Relaxed structures from a DFT study of an extra Cl atom in amorphous Ti35Si22N43

They can include metastable forms, forms that only their symmetry keeps from distorting, and reference structures, such as a clean host or a free molecule. Many lattices were held, and may come from another functional. Learned potentials proposed many of the starting structures, and made any amorphous part.

A cell of the glass after its guest was taken out (50 N, 26 Si and 40 Ti atoms), relaxed in r2SCAN:
116
Lattice="11.0478 -0.1079 -0.0498 -0.1122 11.6351 0.0535 -0.0484 0.055 11.3222" pbc="T T T"
Si 8.092 5.794 0.012
N 3.317 6.136 0.039
N 8.767 0.738 0.217
N 3.951 10.197 0.23
Ti 5.959 3.257 0.505
N 8.175 7.473 0.478
Si 6.685 8.441 0.537
N 4.102 3.638 0.593
Si 10.827 4.767 0.776
N 5.204 1.234 1.005
Ti 3.308 1.93 1.004
N 9.095 4.851 1.108
Si 0.42 7.166 1.165
Si 3.635 5.104 1.378
Ti 9.814 8.891 1.419
Ti 9.567 0.628 1.915
Si 1.276 3.387 1.869
N 3.455 8.215 2.032
N 2.064 10.938 1.996
N 6.188 8.446 2.152
Ti 3.888 10.203 2.233
N 4.918 5.791 2.345
N 10.401 10.553 2.326
N 6.587 3.4 2.402
Ti 9.185 6.511 2.426
N 2.379 4.698 2.517
Si 4.871 7.482 2.663
Ti 1.67 8.627 2.767
Ti 5.414 1.694 2.88
N 9.794 2.282 2.91
N 8.203 0.005 3.02
N 3.538 1.932 3.135
Ti 8.584 3.879 3.058
Si 0.773 11.376 3.086
N 9.025 8.321 3.244
Si 6.075 4.858 3.254
N 5.091 11.28 3.364
Ti 0.777 5.699 3.453
Si 0.387 2.002 3.678
Ti 7.071 8.154 4
Ti 9.109 10.151 4.02
Si 6.691 11.386 3.969
N 9.728 5.594 4.09
Ti 2.633 3.435 4.157
N 1.449 7.34 4.234
N 3.033 9.821 4.287
N 5.089 7.803 4.35
Ti 3.416 0.45 4.524
N 6.717 1.333 4.59
Ti 8.826 1.575 4.562
N 7.066 9.956 4.836
N 8.501 3.418 5.088
Ti 7.751 5.285 5.115
Ti 9.598 7.535 5.093
Ti 4.931 9.766 5.09
Si 1.481 10.256 5.073
N 1.171 4.359 5.229
Ti 3.224 7.769 5.188
Si 4.86 4.522 5.398
N 3.869 5.937 5.738
N 7.688 7.272 5.833
Ti 10.507 4.935 5.933
N 9.648 9.54 5.912
Si 5.723 1.37 5.992
Si 0.941 7.288 6.024
N 4.678 11.54 6.052
Ti 0.839 2.583 6.224
Ti 5.617 7.058 6.307
Si 9.623 11.389 6.355
Si 3.669 2.618 6.524
N 4.204 8.81 6.625
Ti 7.783 9.101 6.725
Ti 2.402 5.313 6.849
Si 1.285 0.077 6.928
Ti 8.511 3.014 7.08
N 6.959 1.407 7.235
N 10.553 3.375 7.219
Ti 0.086 9.316 7.239
Si 6.429 4.649 7.287
Ti 8.328 6.394 7.711
Ti 4.539 10.607 7.735
N 6.447 10.185 7.845
Si 7.563 11.53 7.761
Si -0.057 6.815 8.072
Ti 3.291 7.852 8.094
N 5.273 7.155 8.294
Ti 5.625 2.362 8.521
N 8.151 8.231 8.572
Si 2.171 10.233 8.631
N 5.406 4.321 8.705
N 2.95 5.83 8.661
Ti 2.89 1.032 8.921
Ti 10.252 4.375 8.989
N 4.746 0.502 9.096
Ti 6.249 8.583 9.117
N 8.237 0.165 9.267
N 8.976 2.946 9.29
Ti 7.393 4.207 9.499
N 8.785 5.746 9.733
Ti 4.769 5.939 9.797
Si 10.882 10.178 9.843
Ti 9.51 7.818 9.905
Si 8.246 1.662 10.113
Ti 1.711 6.007 10.132
Si 1.278 8.505 10.195
N 6.659 2.36 10.268
N 0.374 4.627 10.555
N 2.502 1.113 10.784
N 5.462 7.784 10.799
Si 8.225 10.891 10.768
N 9.465 9.725 10.858
Ti 5.139 11.545 10.957
N 6.526 5.077 11.117
N 6.738 10.103 11.102
Ti 3.591 8.216 11.269
Ti 2.007 10.906 11.298
